Relaxed crystal structures

Li2CdBr4 (I-42m), relaxed in r2SCAN+rVV10:
{"group": "I-42m", "cell": {"a": 5.8, "c": 11.641}, "sites": [["Li", "4d", 0, 0.5, 0.25], ["Cd", "2a", 0, 0, 0], ["Br", "8i", 0.2363, 0.2363, 0.3739]]}

Li2ZnBr4 (Pmn21), relaxed in r2SCAN+rVV10:
{"group": "Pmn2_1", "cell": {"a": 8.202, "b": 6.919, "c": 6.552}, "sites": [["Li", "4b", 0.248, 0.3251, 0.995], ["Zn", "2a", 0, 0.8296, -0.004], ["Br", "4b", 0.2459, 0.6725, 0.8798], ["Br", "2a", 0, 0.1545, 0.8622], ["Br", "2a", 0.5, 0.1632, 0.8644]]}

K2ZnBr4 (P21), relaxed in r2SCAN+rVV10:
{"group": "P2_1", "cell": {"a": 7.158, "b": 7.4, "c": 8.946, "beta": 108.74}, "sites": [["K", "2a", 0.7114, 0.25, 0.0493], ["K", "2a", 0.771, 0.2524, 0.5713], ["Zn", "2a", 0.2815, 0.2192, 0.2041], ["Br", "2a", 0.1001, 0.1912, 0.9274], ["Br", "2a", 0.0802, 0.1992, 0.3719], ["Br", "2a", 0.5246, 0.9796, 0.2709], ["Br", "2a", 0.4821, 0.4868, 0.2578]]}

K2BaBr4 (I-42d), relaxed in r2SCAN+rVV10:
{"group": "I-42d", "cell": {"a": 9.742, "c": 9.725}, "sites": [["K", "8d", 0.3836, 0.25, 0.125], ["Ba", "4a", 0, 0, 0], ["Br", "16e", 0.0695, 0.3222, 0.9512]]}

Li2MgBr4 (I-42m), relaxed in r2SCAN+rVV10:
{"group": "I-42m", "cell": {"a": 5.788, "c": 11.49}, "sites": [["Li", "4d", 0, 0.5, 0.25], ["Mg", "2a", 0, 0, 0], ["Br", "8i", 0.2477, 0.2477, 0.377]]}

Na2ZnBr4 (I-42m), relaxed in r2SCAN+rVV10:
{"group": "I-42m", "cell": {"a": 7.079, "c": 9.301}, "sites": [["Na", "4d", 0, 0.5, 0.25], ["Zn", "2a", 0, 0, 0], ["Br", "8i", 0.2847, 0.2847, 0.382]]}

Na2GeBr4 (Fmm2), relaxed in r2SCAN+rVV10:
{"group": "Fmm2", "cell": {"a": 8.243, "b": 11.798, "c": 8.282}, "sites": [["Na", "8b", 0.25, 0.25, 0], ["Ge", "4a", 0, 0, 0.2329], ["Br", "8c", 0, 0.2398, 0.2501], ["Br", "8d", 0.2292, 0, 0.0299]]}

Na2ZnBr4 (Pmn21), relaxed in r2SCAN+rVV10:
{"group": "Pmn2_1", "cell": {"a": 11.25, "b": 5.984, "c": 5.976}, "sites": [["Na", "4b", 0.2497, 0.2567, 0.93], ["Zn", "2a", 0, 0.8535, 0.037], ["Br", "4b", 0.2066, 0.7523, 0.9299], ["Br", "2a", 0, 0.2465, 0.9564], ["Br", "2a", 0.5, 0.2433, 0.9268]]}

Li2CdBr4 (Pmn21), relaxed in r2SCAN+rVV10:
{"group": "Pmn2_1", "cell": {"a": 8.254, "b": 7.124, "c": 6.672}, "sites": [["Li", "4b", 0.25, 0.3352, 0.993], ["Cd", "2a", 0, 0.8375, 0.9935], ["Br", "4b", 0.2624, 0.6681, 0.8699], ["Br", "2a", 0, 0.1801, 0.856], ["Br", "2a", 0.5, 0.1611, 0.8866]]}

Li2HgBr4 (Pmn21), relaxed in r2SCAN+rVV10:
{"group": "Pmn2_1", "cell": {"a": 8.23, "b": 7.103, "c": 6.703}, "sites": [["Li", "4b", 0.2503, 0.3328, 0.993], ["Hg", "2a", 0, 0.836, 0.996], ["Br", "4b", 0.2665, 0.6656, 0.8678], ["Br", "2a", 0, 0.1819, 0.8511], ["Br", "2a", 0.5, 0.156, 0.8911]]}

Li2HgBr4 (P-42m), relaxed in PBEsol:
{"group": "P-42m", "cell": {"a": 5.878, "c": 5.725}, "sites": [["Li", "2f", 0.5, 0, 0.5], ["Hg", "1a", 0, 0, 0], ["Br", "4n", 0.2646, 0.2646, 0.2537]]}

Li2HgBr4 (Pmn21), relaxed in PBEsol:
{"group": "Pmn2_1", "cell": {"a": 8.326, "b": 7.136, "c": 6.716}, "sites": [["Li", "4b", 0.2489, 0.3309, 0.993], ["Hg", "2a", 0, 0.8304, 0.9944], ["Br", "4b", 0.2629, 0.6634, 0.8687], ["Br", "2a", 0, 0.1761, 0.8572], ["Br", "2a", 0.5, 0.163, 0.8876]]}

Li2HgBr4 (Pc), relaxed in PBEsol:
{"group": "Pn", "cell": {"a": 8.25, "b": 7.188, "c": 6.722, "beta": 90.2}, "sites": [["Li", "2a", 0.5, 0.8362, 0.99], ["Li", "2a", 0.2496, 0.3339, 0.9892], ["Hg", "2a", 0.0022, 0.8361, 0.9927], ["Br", "2a", 0.2584, 0.6616, 0.854], ["Br", "2a", 0.742, 0.6588, 0.8641], ["Br", "2a", 0.9942, 0.1817, 0.8647], ["Br", "2a", 0.5052, 0.1716, 0.885]]}

Na2ZnBr4 (Pc), relaxed in r2SCAN+rVV10:
{"group": "Pn", "cell": {"a": 7.787, "b": 8.826, "c": 6.08, "beta": 91.88}, "sites": [["Na", "2a", 0.5, 0.911, 0.93], ["Na", "2a", 0.1769, 0.3504, 0.9253], ["Zn", "2a", 0.0119, 0.7849, 0.0274], ["Br", "2a", 0.2682, 0.6615, 0.9205], ["Br", "2a", 0.7445, 0.6619, 0.9218], ["Br", "2a", 1.0005, 0.054, 0.9271], ["Br", "2a", 0.5148, 0.2266, 0.9226]]}

Li2BaBr4 (I-42m), relaxed in r2SCAN+rVV10:
{"group": "I-42m", "cell": {"a": 7.02, "c": 8.033}, "sites": [["Li", "4d", 0, 0.5, 0.25], ["Ba", "2a", 0, 0, 0], ["Br", "8i", 0.2057, 0.2057, 0.3378]]}

Na2ZnBr4 (Pmn21), relaxed in PBEsol:
{"group": "Pmn2_1", "cell": {"a": 11.207, "b": 6.095, "c": 6.124}, "sites": [["Na", "4b", 0.2471, 0.2564, 0.93], ["Zn", "2a", 0, 0.8557, 0.0639], ["Br", "4b", 0.2001, 0.7527, 0.9387], ["Br", "2a", 0, 0.2461, 1.0166], ["Br", "2a", 0.5, 0.2484, 0.9406]]}

ZnIn2Br4 (P21), relaxed in r2SCAN+rVV10:
{"group": "P2_1", "cell": {"a": 6.883, "b": 7.273, "c": 9.398, "beta": 110.21}, "sites": [["In", "2a", 0.7012, 0.255, 0.0387], ["In", "2a", 0.7831, 0.2431, 0.5799], ["Zn", "2a", 0.2974, 0.2269, 0.2163], ["Br", "2a", 0.1174, 0.204, 0.947], ["Br", "2a", 0.0635, 0.2266, 0.3539], ["Br", "2a", 0.5363, 0.9739, 0.2958], ["Br", "2a", 0.5205, 0.4906, 0.2838]]}
